Relaxed point defects in RbErO2 (R-3m)

Each is one defect in a periodic cell, named by the atoms that it adds and removes. Nearby atoms may have rearranged, and its site needn't be the most stable one. Unless it was free, the lattice is the bulk crystal's, which may come from another functional.

F in place of one O atom (Er12FO23Rb12, charge +1), relaxed in r2SCAN:
48
Lattice="-6.8711 1.9835 -6.4936 -1.7178 -6.9423 -6.4936 -8.5889 0.9918 6.4936" pbc="T T T"
O -10.275 -3.985 -10.83
Er -8.585 -2.877 -9.815
O -5.167 -4.971 -8.629
O -10.282 -1.986 -8.625
O -6.885 -1.992 -8.631
F -8.585 -4.957 -8.536
Rb -13.742 -3.962 -6.513
Rb -10.315 -3.961 -6.466
Rb -6.858 -3.961 -6.46
Rb -12.014 -0.987 -6.494
Rb -8.575 -0.993 -6.511
Rb -6.872 1.98 -6.489
O -6.865 -5.95 -4.374
O -12.021 -2.983 -4.381
O -8.585 -2.975 -4.375
O -5.154 -2.977 -4.374
O -10.304 -0.001 -4.384
O -15.49 -2.993 -4.346
O -6.869 0.034 -4.336
Er -13.743 -1.988 -3.257
Er -8.677 0.94 -3.318
Er -5.064 0.945 -3.324
Er -12.001 -4.959 -3.247
Er -8.578 -4.954 -3.248
Er -5.149 -4.962 -3.246
Er -10.314 -2.004 -3.246
Er -6.872 -1.981 -3.247
Er -3.443 -1.989 -3.247
Er -12.045 0.991 -3.247
O -10.306 -3.967 -2.126
O -6.861 -3.964 -2.124
O -12.03 -0.997 -2.135
O -8.59 -0.974 -2.13
O -5.143 -0.971 -2.133
O -1.719 -0.993 -2.141
O -13.739 1.982 -2.126
O -10.29 1.97 -2.13
Rb -12.033 -2.981 -0.017
Rb -8.582 -2.98 -0.021
Rb -13.75 -0.007 -0.017
Rb -10.315 -0.007 -0.012
Rb -6.868 -0.013 0.029
Rb -3.428 0.007 -0.016
O -10.307 -1.988 2.104
O -6.875 -1.982 2.114
O -12.028 0.99 2.104
O -8.584 0.994 2.113
Er -8.575 -0.972 3.247
